Relaxed surfaces of Lu2AgAl3 (R-3m)

Miller indices refer to the conventional cell with roughly a = 5.5 Å, c = 13.2 Å. A slab's termination, or an adsorbate's site, needn't be the most stable one. Unless it was free, the lattice is the bulk crystal's, which may come from another functional.

A (02-21) slab with Cl added as an adsorbate (Ag16Al48ClLu32), relaxed in r2SCAN with the first 50 atoms held:
97
Lattice="11.009 0 0 0 17.8737 0 0 0 24.6222" pbc="T T F"
Ag 0 0.009 6.656
Ag 5.504 0.009 6.656
Lu 0 4.907 7.315
Lu 5.504 4.907 7.315
Lu 2.752 13.736 7.281
Lu 8.257 13.736 7.281
Al 0 15.4 7.402
Al 5.504 15.4 7.402
Al 2.752 6.622 7.498
Al 8.257 6.622 7.498
Al 1.357 2.059 7.588
Al 4.147 2.059 7.588
Al 6.862 2.059 7.588
Al 9.652 2.059 7.588
Al 1.411 10.887 7.647
Al 4.093 10.887 7.647
Al 6.916 10.887 7.647
Al 9.598 10.887 7.647
Lu 2.752 17.061 7.787
Lu 8.257 17.061 7.787
Lu 0 8.115 7.907
Lu 5.504 8.115 7.907
Ag 2.752 4.082 8.642
Ag 8.257 4.082 8.642
Ag 0 12.953 8.641
Ag 5.504 12.953 8.641
Lu 0 17.86 9.619
Lu 5.504 17.86 9.619
Lu 2.752 8.922 9.667
Lu 8.257 8.922 9.667
Al 1.375 14.985 9.793
Al 4.13 14.985 9.793
Al 6.879 14.985 9.793
Al 9.634 14.985 9.793
Al 2.752 1.609 9.883
Al 8.257 1.609 9.883
Al 1.384 6.061 9.873
Al 4.121 6.061 9.873
Al 6.888 6.061 9.873
Al 9.625 6.061 9.873
Al 0 10.509 9.949
Al 5.504 10.509 9.949
Lu 0 3.221 10.177
Lu 5.504 3.221 10.177
Lu 2.752 12.141 10.213
Lu 8.257 12.141 10.213
Ag 2.752 17.028 10.995
Ag 8.257 17.028 10.995
Ag 0 8.087 11.127
Ag 5.504 8.087 11.127
Lu 8.257 4.022 11.938
Lu 0.001 12.978 11.895
Lu 5.504 12.978 11.895
Lu 2.752 4.034 11.95
Al 1.379 1.192 12.2
Al 4.125 1.192 12.2
Al 5.506 5.629 12.239
Al 11.007 5.629 12.239
Al 2.752 14.6 12.163
Al 8.257 14.606 12.176
Al 6.887 1.171 12.286
Al 9.626 1.171 12.286
Al 1.378 10.134 12.323
Al 4.126 10.134 12.323
Al 6.882 10.135 12.323
Al 9.632 10.135 12.323
Lu 2.752 7.264 12.495
Lu 8.257 7.26 12.5
Lu 0.006 16.194 12.456
Lu 5.499 16.194 12.456
Ag 5.514 3.159 13.495
Ag 11 3.159 13.495
Ag 2.752 12.162 13.48
Ag 8.257 12.166 13.485
Lu 2.752 16.992 14.193
Lu 0 8.061 14.325
Lu 5.504 8.061 14.325
Lu 8.257 16.976 14.339
Al 0.144 0.61 14.515
Al 5.361 0.61 14.515
Al 1.395 5.193 14.535
Al 4.11 5.193 14.535
Al 6.897 5.189 14.548
Al 9.616 5.189 14.548
Al 1.341 14.227 14.471
Al 4.163 14.227 14.471
Al 6.842 14.228 14.479
Al 9.671 14.228 14.479
Al 2.752 9.721 14.712
Al 8.257 9.722 14.707
Lu 2.752 2.332 14.788
Lu 8.257 2.347 14.815
Lu 0.001 11.38 14.829
Lu 5.504 11.38 14.829
Ag 2.752 7.244 15.46
Ag 8.257 7.246 15.464
Cl 8.257 0.473 16.608

A (02-21) slab with Cl added as an adsorbate (Ag16Al48ClLu32), relaxed in r2SCAN with the first 50 atoms held:
97
Lattice="11.009 0 0 0 17.8737 0 0 0 24.6222" pbc="T T F"
Ag 0 0.009 6.656
Ag 5.504 0.009 6.656
Lu 0 4.907 7.315
Lu 5.504 4.907 7.315
Lu 2.752 13.736 7.281
Lu 8.257 13.736 7.281
Al 0 15.4 7.402
Al 5.504 15.4 7.402
Al 2.752 6.622 7.498
Al 8.257 6.622 7.498
Al 1.357 2.059 7.588
Al 4.147 2.059 7.588
Al 6.862 2.059 7.588
Al 9.652 2.059 7.588
Al 1.411 10.887 7.647
Al 4.093 10.887 7.647
Al 6.916 10.887 7.647
Al 9.598 10.887 7.647
Lu 2.752 17.061 7.787
Lu 8.257 17.061 7.787
Lu 0 8.115 7.907
Lu 5.504 8.115 7.907
Ag 2.752 4.082 8.642
Ag 8.257 4.082 8.642
Ag 0 12.953 8.641
Ag 5.504 12.953 8.641
Lu 0 17.86 9.619
Lu 5.504 17.86 9.619
Lu 2.752 8.922 9.667
Lu 8.257 8.922 9.667
Al 1.375 14.985 9.793
Al 4.13 14.985 9.793
Al 6.879 14.985 9.793
Al 9.634 14.985 9.793
Al 2.752 1.609 9.883
Al 8.257 1.609 9.883
Al 1.384 6.061 9.873
Al 4.121 6.061 9.873
Al 6.888 6.061 9.873
Al 9.625 6.061 9.873
Al 0 10.509 9.949
Al 5.504 10.509 9.949
Lu 0 3.221 10.177
Lu 5.504 3.221 10.177
Lu 2.752 12.141 10.213
Lu 8.257 12.141 10.213
Ag 2.752 17.028 10.995
Ag 8.257 17.028 10.995
Ag 0 8.087 11.127
Ag 5.504 8.087 11.127
Lu 2.749 4.024 11.935
Lu 8.26 4.024 11.935
Lu 0 12.982 11.895
Lu 5.504 12.989 11.898
Al 1.369 1.186 12.247
Al 4.136 1.18 12.245
Al 6.873 1.18 12.245
Al 9.64 1.186 12.247
Al 0 5.636 12.246
Al 5.504 5.634 12.229
Al 2.751 14.6 12.17
Al 8.258 14.6 12.17
Al 4.137 10.137 12.282
Al 6.872 10.137 12.282
Al 1.371 10.121 12.363
Al 9.638 10.121 12.363
Lu 5.504 16.196 12.445
Lu 2.756 7.261 12.507
Lu 8.253 7.261 12.507
Lu 0 16.196 12.452
Ag 0 3.169 13.485
Ag 5.504 3.155 13.471
Ag 2.741 12.162 13.494
Ag 8.268 12.162 13.494
Lu 2.753 17.004 14.209
Lu 8.256 17.004 14.209
Lu 5.504 8.049 14.32
Al 1.399 5.189 14.547
Al 4.112 5.159 14.523
Al 6.897 5.159 14.523
Al 9.61 5.189 14.547
Lu 0 8.049 14.46
Al 1.344 14.241 14.485
Al 4.163 14.236 14.473
Al 6.846 14.236 14.473
Al 9.665 14.241 14.485
Al 0 0.624 14.619
Al 5.504 0.618 14.617
Al 2.915 9.688 14.616
Al 8.094 9.688 14.616
Lu 2.75 2.332 14.802
Lu 8.259 2.332 14.802
Lu 0 11.401 14.834
Lu 5.504 11.387 14.814
Ag 2.8 7.217 15.455
Ag 8.209 7.217 15.455
Cl 0 9.589 16.661

A (02-21) slab with OH added as an adsorbate (Ag16Al48HLu32O), relaxed in r2SCAN with the first 50 atoms held:
98
Lattice="11.009 0 0 0 17.8737 0 0 0 24.6222" pbc="T T F"
Ag 0 0.009 6.656
Ag 5.504 0.009 6.656
Lu 0 4.907 7.315
Lu 5.504 4.907 7.315
Lu 2.752 13.736 7.281
Lu 8.257 13.736 7.281
Al 0 15.4 7.402
Al 5.504 15.4 7.402
Al 2.752 6.622 7.498
Al 8.257 6.622 7.498
Al 1.357 2.059 7.588
Al 4.147 2.059 7.588
Al 6.862 2.059 7.588
Al 9.652 2.059 7.588
Al 1.411 10.887 7.647
Al 4.093 10.887 7.647
Al 6.916 10.887 7.647
Al 9.598 10.887 7.647
Lu 2.752 17.061 7.787
Lu 8.257 17.061 7.787
Lu 0 8.115 7.907
Lu 5.504 8.115 7.907
Ag 2.752 4.082 8.642
Ag 8.257 4.082 8.642
Ag 0 12.953 8.641
Ag 5.504 12.953 8.641
Lu 0 17.86 9.619
Lu 5.504 17.86 9.619
Lu 2.752 8.922 9.667
Lu 8.257 8.922 9.667
Al 1.375 14.985 9.793
Al 4.13 14.985 9.793
Al 6.879 14.985 9.793
Al 9.634 14.985 9.793
Al 2.752 1.609 9.883
Al 8.257 1.609 9.883
Al 1.384 6.061 9.873
Al 4.121 6.061 9.873
Al 6.888 6.061 9.873
Al 9.625 6.061 9.873
Al 0 10.509 9.949
Al 5.504 10.509 9.949
Lu 0 3.221 10.177
Lu 5.504 3.221 10.177
Lu 2.752 12.141 10.213
Lu 8.257 12.141 10.213
Ag 2.752 17.028 10.995
Ag 8.257 17.028 10.995
Ag 0 8.087 11.127
Ag 5.504 8.087 11.127
Lu 2.754 4.027 11.939
Lu -0.001 12.982 11.897
Lu 5.505 12.98 11.895
Lu 8.259 4.035 11.953
Al 6.882 1.196 12.199
Al 9.622 1.195 12.199
Al 0.003 5.626 12.241
Al 5.506 5.63 12.238
Al 2.752 14.604 12.176
Al 8.256 14.602 12.164
Al 1.374 1.171 12.281
Al 4.123 1.172 12.281
Al 1.378 10.137 12.324
Al 4.128 10.138 12.324
Al 6.884 10.135 12.323
Al 9.631 10.135 12.323
Lu 2.753 7.261 12.499
Lu 8.259 7.266 12.495
Lu 5.507 16.198 12.457
Lu 11.006 16.204 12.464
Ag 0.017 3.156 13.507
Ag 5.492 3.163 13.495
Ag 2.752 12.17 13.485
Ag 8.259 12.164 13.479
Lu 8.246 16.988 14.194
Lu 0 8.064 14.325
Lu 5.508 8.065 14.324
Lu 2.753 16.998 14.341
Al 5.66 0.61 14.515
Al 10.825 0.603 14.507
Al 6.901 5.197 14.537
Al 9.616 5.195 14.537
Al 1.341 14.234 14.486
Al 4.168 14.228 14.483
Al 6.846 14.224 14.473
Al 9.667 14.23 14.474
Al 1.395 5.196 14.554
Al 4.118 5.204 14.551
Al 2.754 9.728 14.71
Al 8.258 9.723 14.714
Lu 2.764 2.334 14.81
Lu 8.25 2.334 14.789
Lu 0.001 11.384 14.828
Lu 5.506 11.383 14.828
Ag 8.259 7.246 15.464
Ag 2.753 7.255 15.467
O 2.69 0.541 16.022
H 2.095 0.385 16.763

A (02-21) slab with OH added as an adsorbate (Ag16Al48HLu32O), relaxed in r2SCAN with the first 50 atoms held:
98
Lattice="11.009 0 0 0 17.8737 0 0 0 24.6222" pbc="T T F"
Ag 0 0.009 6.656
Ag 5.504 0.009 6.656
Lu 0 4.907 7.315
Lu 5.504 4.907 7.315
Lu 2.752 13.736 7.281
Lu 8.257 13.736 7.281
Al 0 15.4 7.402
Al 5.504 15.4 7.402
Al 2.752 6.622 7.498
Al 8.257 6.622 7.498
Al 1.357 2.059 7.588
Al 4.147 2.059 7.588
Al 6.862 2.059 7.588
Al 9.652 2.059 7.588
Al 1.411 10.887 7.647
Al 4.093 10.887 7.647
Al 6.916 10.887 7.647
Al 9.598 10.887 7.647
Lu 2.752 17.061 7.787
Lu 8.257 17.061 7.787
Lu 0 8.115 7.907
Lu 5.504 8.115 7.907
Ag 2.752 4.082 8.642
Ag 8.257 4.082 8.642
Ag 0 12.953 8.641
Ag 5.504 12.953 8.641
Lu 0 17.86 9.619
Lu 5.504 17.86 9.619
Lu 2.752 8.922 9.667
Lu 8.257 8.922 9.667
Al 1.375 14.985 9.793
Al 4.13 14.985 9.793
Al 6.879 14.985 9.793
Al 9.634 14.985 9.793
Al 2.752 1.609 9.883
Al 8.257 1.609 9.883
Al 1.384 6.061 9.873
Al 4.121 6.061 9.873
Al 6.888 6.061 9.873
Al 9.625 6.061 9.873
Al 0 10.509 9.949
Al 5.504 10.509 9.949
Lu 0 3.221 10.177
Lu 5.504 3.221 10.177
Lu 2.752 12.141 10.213
Lu 8.257 12.141 10.213
Ag 2.752 17.028 10.995
Ag 8.257 17.028 10.995
Ag 0 8.087 11.127
Ag 5.504 8.087 11.127
Lu 2.754 4.021 11.942
Lu 8.256 4.023 11.942
Lu 0.007 12.99 11.941
Lu 5.506 12.982 11.881
Al 8.231 14.61 12.133
Al 1.367 1.172 12.25
Al 4.134 1.179 12.249
Al 6.871 1.181 12.243
Al 9.644 1.172 12.247
Al 0.001 5.629 12.237
Al 5.506 5.632 12.238
Al 2.766 14.599 12.186
Al 1.376 10.133 12.333
Al 4.133 10.12 12.315
Al 6.887 10.128 12.322
Al 9.634 10.138 12.331
Lu 5.493 16.194 12.436
Lu 2.75 7.256 12.499
Lu 8.263 7.262 12.501
Lu 0.016 16.162 12.526
Ag 2.788 12.163 13.41
Ag 0.002 3.156 13.484
Ag 5.504 3.162 13.479
Ag 8.243 12.15 13.484
Lu 2.77 16.985 14.227
Lu 8.237 17.011 14.197
Lu 0.003 8.058 14.333
Lu 5.509 8.054 14.33
Al 6.828 14.235 14.445
Al 9.563 14.275 14.372
Al 1.397 5.182 14.539
Al 4.113 5.183 14.54
Al 6.9 5.183 14.542
Al 9.616 5.181 14.538
Al 4.175 14.224 14.492
Al 5.504 0.624 14.62
Al 11.008 0.61 14.626
Al 1.379 14.181 14.605
Al 2.767 9.711 14.702
Al 8.255 9.711 14.72
Lu 2.751 2.329 14.801
Lu 8.256 2.333 14.801
Lu 5.495 11.382 14.811
Lu 0.044 11.449 14.906
Ag 2.755 7.234 15.462
Ag 8.262 7.233 15.465
O 0.902 13.095 16.09
H 1.637 12.952 16.699
